Relaxed crystal structures

La6SbBr8 (R-3), relaxed in r2SCAN+rVV10:
{"group": "R-3", "cell": {"a": 7.452, "c": 30.498}, "sites": [["La", "18f", 0.0012, 0.3436, 0.9422], ["Sb", "3a", 0, 0, 0], ["Br", "6c", 0, 0, 0.3337], ["Br", "18f", 0.0014, 0.3248, 0.1176]]}

Ca3SbBr3 (Pm-3m), relaxed in r2SCAN+rVV10:
{"group": "Pm-3m", "cell": {"a": 6.066}, "sites": [["Ca", "3c", 0, 0.5, 0.5], ["Sb", "1b", 0.5, 0.5, 0.5], ["Br", "3d", 0.5, 0, 0]]}

NaSbBr4 (C2/c), relaxed in r2SCAN+rVV10:
{"group": "C2/c", "cell": {"a": 8.438, "b": 15.712, "c": 7.07, "beta": 125.53}, "sites": [["Na", "4e", 0, 0.085, 0.25], ["Sb", "4e", 0, 0.5817, 0.25], ["Br", "8f", 0.2071, 0.3051, 0.7183], ["Br", "8f", 0.236, 0.0597, 0.7608]]}

BaSbBr (P21/m), relaxed in r2SCAN+rVV10:
{"group": "P2_1/m", "cell": {"a": 4.57, "b": 4.44, "c": 10.007, "beta": 91.27}, "sites": [["Ba", "2e", 0.237, 0.25, 0.2784], ["Sb", "2e", 0.7105, 0.25, 0.0038], ["Br", "2e", 0.2562, 0.25, 0.6181]]}

BaBrF (P4/nmm), no spin, relaxed in r2SCAN+rVV10:
{"group": "P4/nmm", "origin": 2, "cell": {"a": 4.502, "c": 7.397}, "sites": [["Ba", "2c", 0.25, 0.25, 0.1911], ["F", "2a", 0.75, 0.25, 0], ["Br", "2c", 0.25, 0.25, 0.6509]]}

NaSbBr4 (P2/c), relaxed in r2SCAN+rVV10:
{"group": "P2/c", "cell": {"a": 7.107, "b": 8.173, "c": 7.131, "beta": 109.93}, "sites": [["Na", "2f", 0.5, 0.3829, 0.25], ["Sb", "2e", 0, 0.1405, 0.25], ["Br", "4g", 0.2418, -0.1281, 0.5085], ["Br", "4g", 0.242, 0.3648, 0.4843]]}

NaSbBr4 (P2/c), relaxed in r2SCAN+rVV10:
{"group": "P2/c", "cell": {"a": 6.545, "b": 8.026, "c": 7.206, "beta": 93.46}, "sites": [["Na", "2f", 0.5, 0.6501, 0.25], ["Sb", "2e", 0, 0.1535, 0.25], ["Br", "4g", 0.2487, 0.8846, 0.4458], ["Br", "4g", 0.2423, 0.3872, 0.4104]]}
